Relaxed structures: R-3c Al2O3(01-12) on Imm2 SrSi6N8(010)

3 cells of Al2O3(01-12) on 2 of SrSi6N8(010), with [2-1-10] along [001]; the film is strained by +2.5% and +1.2% in the plane and −1.1% along its normal. The learned potential PET-MAD placed the film on the substrate, for up to three pairs of terminations. DFT then relaxed up to 6 Å on each side of the interface, with the rest of the substrate held and the rest of the film rigid, and the same atoms of each slab alone.

The interface (60 Al, 64 N, 90 O, 48 Si and 8 Sr atoms), relaxed in r2SCAN+rVV10:
270
Lattice="4.8067 0 0 0 15.7263 0 0 0 48" pbc="T T F"
N 2.942 1.517 6.608
N 2.941 6.347 6.605
N 2.942 9.38 6.608
N 2.941 14.21 6.605
N 0.566 0.003 6.691
N 0.566 7.866 6.691
Si 2.269 0.001 7.076
Si 4.491 1.415 7.109
Si 4.492 6.452 7.105
Si 2.269 7.864 7.076
Si 4.491 9.278 7.109
Si 4.492 14.315 7.105
Sr 2.422 3.936 8.243
Sr 2.422 11.799 8.243
N 0.28 2.337 8.339
N 0.281 5.532 8.337
N 0.28 10.2 8.339
N 0.281 13.395 8.337
Si 2.309 0 9.485
Si 2.309 7.863 9.485
Si 4.748 1.608 9.85
Si 4.749 6.256 9.849
Si 4.748 9.471 9.85
Si 4.749 14.119 9.849
N 0.639 0 10.021
N 0.639 7.864 10.021
N 3.047 1.431 10.163
N 3.048 6.43 10.162
N 3.047 9.294 10.163
N 3.048 14.294 10.162
N 0.65 2.502 11.143
N 0.65 5.361 11.143
N 0.65 10.366 11.143
N 0.65 13.225 11.143
N 3.057 3.931 11.265
N 3.057 11.794 11.265
Si 2.355 2.335 11.484
Si 2.356 5.527 11.484
Si 2.355 10.198 11.484
Si 2.356 13.391 11.484
Si 4.715 3.932 11.79
Si 4.715 11.795 11.79
Sr 0 0 12.967
N 2.671 1.637 12.967
N 2.671 6.226 12.967
Sr 0 7.863 12.967
N 2.671 9.501 12.967
N 2.671 14.089 12.967
Si 4.715 3.932 14.145
Si 4.715 11.795 14.145
Si 2.349 2.332 14.454
Si 2.349 5.532 14.454
Si 2.349 10.195 14.454
Si 2.349 13.395 14.454
N 3.054 3.932 14.669
N 3.054 11.795 14.669
N 0.646 2.5 14.796
N 0.646 5.363 14.796
N 0.646 10.363 14.796
N 0.646 13.226 14.796
N 3.05 1.431 15.773
N 3.05 6.432 15.773
N 3.05 9.294 15.773
N 3.05 14.295 15.773
N 0.65 0 15.9
N 0.65 7.863 15.9
Si 4.753 1.6 16.114
Si 4.753 6.263 16.114
Si 4.753 9.463 16.114
Si 4.753 14.126 16.114
Si 2.312 0 16.424
Si 2.312 7.863 16.424
N 0.268 2.294 17.602
Sr 2.403 3.932 17.602
N 0.268 5.569 17.602
N 0.268 10.157 17.602
Sr 2.403 11.795 17.602
N 0.268 13.432 17.602
Si 2.312 0 18.779
Si 2.312 7.863 18.779
Si 4.726 1.601 19.087
Si 4.717 6.262 19.065
Si 4.786 9.465 19.102
Si 4.78 14.125 19.088
N 0.65 0.005 19.298
N 0.647 7.854 19.289
N 3.017 6.412 19.402
N 3.077 14.302 19.417
N 3.027 1.424 19.468
N 3.091 9.258 19.49
N 0.58 2.494 20.413
N 0.566 5.338 20.358
N 0.723 10.357 20.418
N 0.715 13.246 20.408
N 2.958 3.931 20.497
N 3.126 11.803 20.517
Si 2.251 5.547 20.722
Si 2.277 2.32 20.783
Si 2.428 10.209 20.793
Si 2.429 13.4 20.753
Si 4.621 3.93 21.014
Si 4.788 11.801 21.066
N 2.388 6.422 22.145
Sr 4.638 7.779 22.075
Sr 0.087 15.653 22.109
N 2.881 14.092 22.212
N 2.457 1.576 22.3
N 2.915 9.644 22.304
Si 4.353 4.035 23.316
Si 0.136 11.878 23.391
N 2.593 4.07 23.515
Si 1.958 2.462 23.639
Si 1.938 5.714 23.614
Si 2.489 10.338 23.749
Si 2.491 13.547 23.74
N 0.236 5.522 23.943
N 0.776 13.408 23.914
N 0.262 2.557 24.022
N 0.784 10.342 23.968
N 3.325 11.904 24.054
O 2.526 6.657 24.869
O 2.735 14.537 25.102
O 2.5 1.909 25.19
O 2.767 9.63 25.341
Al 4.253 1.608 25.436
Al 4.101 6.056 25.523
Al 0.955 9.336 25.559
Al 1.084 13.93 25.785
O 3.251 4.415 25.854
O 1.815 12.233 25.927
Al 3.471 11.698 26.043
Al 1.627 3.778 26.15
O 0.317 0.085 26.232
O 0.021 7.844 26.213
O 0.186 2.639 26.699
O 0.637 5.242 26.675
O 0.103 10.469 26.658
O 4.431 13.128 26.666
Al 3.648 9.22 27.302
Al 3.53 14.608 27.251
Al 1.353 1.306 27.38
Al 1.495 6.696 27.367
Al 3.883 4.118 27.451
Al 1.187 11.829 27.463
O 2.952 0.579 27.669
O 2.086 8.421 27.668
O 1.905 13.876 27.7
O 2.252 3.185 27.783
O 3.102 5.935 27.773
O 2.852 11.011 27.766
O 0.586 1.46 29.03
O 0.617 6.765 29.026
O 4.455 9.317 29.003
O 4.415 14.634 28.996
O 4.559 4.122 29.089
O 0.502 11.974 29.08
Al 3.711 0.688 29.381
Al 1.383 3.321 29.423
Al 3.752 6.011 29.435
Al 1.322 8.562 29.389
Al 3.67 11.173 29.416
Al 1.28 13.883 29.391
O 2.804 2.174 30.109
O 2.281 4.806 30.106
O 2.797 7.441 30.126
O 2.238 10.039 30.106
O 2.762 12.671 30.073
O 2.239 15.299 30.119
Al 1.32 1.039 30.788
Al 3.724 3.659 30.788
Al 1.32 6.281 30.788
Al 3.724 8.902 30.788
Al 1.32 11.523 30.788
Al 3.724 14.144 30.788
O 4.459 0.265 31.148
O 0.584 2.888 31.148
O 4.459 5.508 31.148
O 0.584 8.13 31.148
O 4.459 10.75 31.148
O 0.584 13.372 31.148
O 2.056 1.129 32.483
O 2.987 3.749 32.483
O 2.056 6.371 32.483
O 2.987 8.991 32.483
O 2.056 11.613 32.483
O 2.987 14.233 32.483
Al 3.722 0.354 32.843
Al 1.321 2.975 32.843
Al 3.722 5.596 32.843
Al 1.321 8.217 32.843
Al 3.722 10.838 32.843
Al 1.321 13.459 32.843
O 4.656 1.827 33.532
O 0.389 4.448 33.532
O 4.656 7.069 33.532
O 0.389 9.69 33.532
O 4.656 12.311 33.532
O 0.389 14.932 33.532
Al 1.32 0.677 34.221
Al 3.723 3.299 34.221
Al 1.32 5.919 34.221
Al 3.723 8.541 34.221
Al 1.32 11.161 34.221
Al 3.723 13.783 34.221
O 2.055 2.525 34.581
O 2.987 5.148 34.581
O 2.055 7.767 34.581
O 2.987 10.39 34.581
O 2.055 13.009 34.581
O 2.987 15.632 34.581
O 0.584 0.767 35.916
O 4.459 3.388 35.916
O 0.584 6.009 35.916
O 4.459 8.63 35.916
O 0.584 11.251 35.916
O 4.459 13.873 35.916
Al 1.319 2.614 36.276
Al 3.724 5.235 36.276
Al 1.319 7.856 36.276
Al 3.724 10.477 36.276
Al 1.319 13.098 36.276
Al 3.724 15.719 36.276
O 2.792 1.465 36.965
O 2.253 4.087 36.965
O 2.792 6.707 36.965
O 2.253 9.329 36.965
O 2.792 11.95 36.965
O 2.253 14.571 36.965
Al 1.323 0.316 37.65
Al 3.721 2.937 37.65
Al 1.323 5.558 37.65
Al 3.721 8.179 37.65
Al 1.323 10.8 37.65
Al 3.721 13.421 37.65
O 0.574 2.165 38.044
O 4.471 4.786 38.044
O 0.574 7.407 38.044
O 4.471 10.028 38.044
O 0.574 12.649 38.044
O 4.471 15.27 38.044
O 2.071 0.374 39.3
O 2.973 2.995 39.3
O 2.071 5.616 39.3
O 2.973 8.238 39.3
O 2.071 10.858 39.3
O 2.973 13.48 39.3
Al 1.298 2.262 39.764
Al 3.745 4.884 39.764
Al 1.298 7.504 39.764
Al 3.745 10.126 39.764
Al 1.298 12.746 39.764
Al 3.745 15.368 39.764
O 4.672 1.103 40.528
O 0.372 3.724 40.528
O 4.672 6.345 40.528
O 0.372 8.966 40.528
O 4.672 11.588 40.528
O 0.372 14.208 40.528
Al 1.464 0 41.006
Al 3.58 2.621 41.007
Al 1.464 5.242 41.006
Al 3.58 7.864 41.007
Al 1.464 10.484 41.006
Al 3.58 13.106 41.007
O 2.11 1.692 41.411
O 2.934 4.313 41.411
O 2.11 6.934 41.411
O 2.934 9.555 41.411
O 2.11 12.176 41.411
O 2.934 14.797 41.411

The strained slab of R-3c Al2O3(01-12) alone (60 Al and 90 O atoms), relaxed in r2SCAN+rVV10:
150
Lattice="4.8067 0 0 0 15.7263 0 0 0 28.8" pbc="T T F"
O 2.113 1.969 6.528
O 2.937 4.59 6.528
O 2.113 7.211 6.528
O 2.937 9.832 6.528
O 2.114 12.453 6.528
O 2.937 15.074 6.528
Al 3.583 1.041 6.929
Al 1.466 3.662 6.929
Al 3.583 6.283 6.929
Al 1.466 8.905 6.929
Al 3.584 11.525 6.929
Al 1.467 14.146 6.929
O 4.675 2.559 7.414
O 0.375 5.18 7.414
O 4.675 7.801 7.413
O 0.375 10.422 7.414
O 4.675 13.043 7.413
O 0.375 15.664 7.413
Al 1.302 1.403 8.171
Al 3.748 4.024 8.171
Al 1.302 6.645 8.171
Al 3.748 9.266 8.171
Al 1.302 11.888 8.171
Al 3.748 14.508 8.171
O 2.978 0.671 8.637
O 2.072 3.292 8.637
O 2.978 5.913 8.637
O 2.072 8.534 8.637
O 2.978 11.155 8.637
O 2.072 13.776 8.637
O 0.578 1.498 9.886
O 4.471 4.119 9.886
O 0.578 6.74 9.886
O 4.471 9.361 9.886
O 0.579 11.982 9.886
O 4.471 14.603 9.886
Al 3.724 0.728 10.289
Al 1.325 3.349 10.289
Al 3.724 5.97 10.289
Al 1.325 8.591 10.289
Al 3.725 11.212 10.289
Al 1.325 13.834 10.289
O 2.793 2.197 10.982
O 2.256 4.818 10.982
O 2.793 7.439 10.982
O 2.256 10.06 10.981
O 2.793 12.681 10.981
O 2.256 15.302 10.981
Al 1.323 1.046 11.649
Al 3.727 3.667 11.65
Al 1.323 6.289 11.649
Al 3.727 8.909 11.65
Al 1.323 11.531 11.649
Al 3.727 14.151 11.65
O 4.462 0.273 12.009
O 0.587 2.895 12.01
O 4.462 5.515 12.009
O 0.587 8.137 12.01
O 4.462 10.757 12.009
O 0.587 13.38 12.01
O 2.059 1.136 13.344
O 2.99 3.756 13.344
O 2.059 6.378 13.344
O 2.99 8.998 13.344
O 2.059 11.62 13.344
O 2.99 14.241 13.344
Al 3.725 0.362 13.704
Al 1.324 2.982 13.704
Al 3.725 5.604 13.704
Al 1.324 8.225 13.704
Al 3.725 10.846 13.704
Al 1.324 13.467 13.704
O 4.659 1.834 14.393
O 0.392 4.455 14.394
O 4.659 7.077 14.393
O 0.392 9.697 14.394
O 4.659 12.319 14.393
O 0.392 14.939 14.394
Al 1.323 0.685 15.083
Al 3.726 3.306 15.082
Al 1.323 5.927 15.083
Al 3.726 8.549 15.082
Al 1.323 11.169 15.083
Al 3.726 13.791 15.082
O 2.058 2.533 15.442
O 2.991 5.155 15.443
O 2.058 7.775 15.442
O 2.991 10.397 15.443
O 2.058 13.017 15.442
O 2.991 15.639 15.443
O 0.587 0.774 16.777
O 4.462 3.396 16.777
O 0.587 6.016 16.777
O 4.462 8.638 16.777
O 0.587 11.258 16.777
O 4.462 13.88 16.777
Al 3.727 0 17.138
Al 1.322 2.622 17.137
Al 3.727 5.242 17.138
Al 1.322 7.864 17.137
Al 3.727 10.484 17.138
Al 1.322 13.106 17.137
O 2.795 1.473 17.827
O 2.256 4.094 17.826
O 2.795 6.715 17.827
O 2.256 9.336 17.826
O 2.795 11.957 17.827
O 2.256 14.578 17.826
Al 1.326 0.323 18.511
Al 3.724 2.945 18.511
Al 1.326 5.566 18.511
Al 3.724 8.187 18.511
Al 1.326 10.808 18.511
Al 3.724 13.429 18.511
O 0.577 2.172 18.905
O 4.474 4.793 18.906
O 0.577 7.415 18.905
O 4.474 10.035 18.906
O 0.577 12.657 18.905
O 4.474 15.277 18.906
O 2.074 0.381 20.161
O 2.976 3.003 20.161
O 2.074 5.623 20.161
O 2.976 8.245 20.161
O 2.074 10.866 20.161
O 2.976 13.487 20.161
Al 1.301 2.269 20.625
Al 3.749 4.891 20.625
Al 1.301 7.511 20.625
Al 3.749 10.133 20.625
Al 1.301 12.753 20.625
Al 3.749 15.375 20.625
O 4.675 1.111 21.389
O 0.375 3.731 21.39
O 4.675 6.353 21.389
O 0.375 8.973 21.39
O 4.675 11.595 21.389
O 0.375 14.215 21.39
Al 1.467 0.007 21.868
Al 3.583 2.629 21.868
Al 1.467 5.25 21.868
Al 3.583 7.871 21.868
Al 1.467 10.492 21.868
Al 3.583 13.113 21.868
O 2.113 1.699 22.273
O 2.937 4.32 22.272
O 2.113 6.941 22.273
O 2.937 9.562 22.272
O 2.113 12.183 22.273
O 2.937 14.805 22.272
